Relaxed crystal structures

CsCuF4 (P4/mbm), no spin, relaxed in r2SCAN+rVV10:
{"group": "P4/mbm", "cell": {"a": 5.681, "c": 5.994}, "sites": [["Cs", "2b", 0, 0, 0.5], ["Cu", "2d", 0, 0.5, 0], ["F", "4g", 0.2214, 0.7214, 0], ["F", "4f", 0, 0.5, 0.2941]]}

CsCuF4 (I4/mcm), relaxed in r2SCAN+rVV10:
{"group": "I4/mcm", "cell": {"a": 5.681, "c": 11.985}, "sites": [["Cs", "4a", 0, 0, 0.25], ["Cu", "4d", 0, 0.5, 0], ["F", "8h", 0.2214, 0.7214, 0], ["F", "8g", 0, 0.5, 0.1471]]}

CsCuF4 (C2/c), relaxed in r2SCAN+rVV10:
{"group": "C2/c", "cell": {"a": 13.176, "b": 5.64, "c": 5.706, "beta": 114.57}, "sites": [["Cs", "4e", 0, 0.2632, 0.25], ["Cu", "4c", 0.25, 0.25, 0], ["F", "8f", 0.3964, 0.2757, 0.1493], ["F", "8f", 0.2369, 0.4911, 0.1861]]}

CsCuO2 (Immm), relaxed in r2SCAN+rVV10:
{"group": "Immm", "cell": {"a": 5.189, "b": 12.201, "c": 5.399}, "sites": [["Cs", "4g", 0, 0.3126, 0], ["Cu", "2a", 0, 0, 0], ["Cu", "2c", 0.5, 0.5, 0], ["O", "8l", 0, 0.0996, 0.2512]]}

CsCuC2 (P42/mmc), relaxed in r2SCAN+rVV10:
{"group": "P4_2/mmc", "cell": {"a": 4.897, "c": 9.059}, "sites": [["Cs", "2f", 0.5, 0.5, 0.25], ["Cu", "2a", 0, 0, 0], ["C", "4j", 0.3727, 0, 0]]}
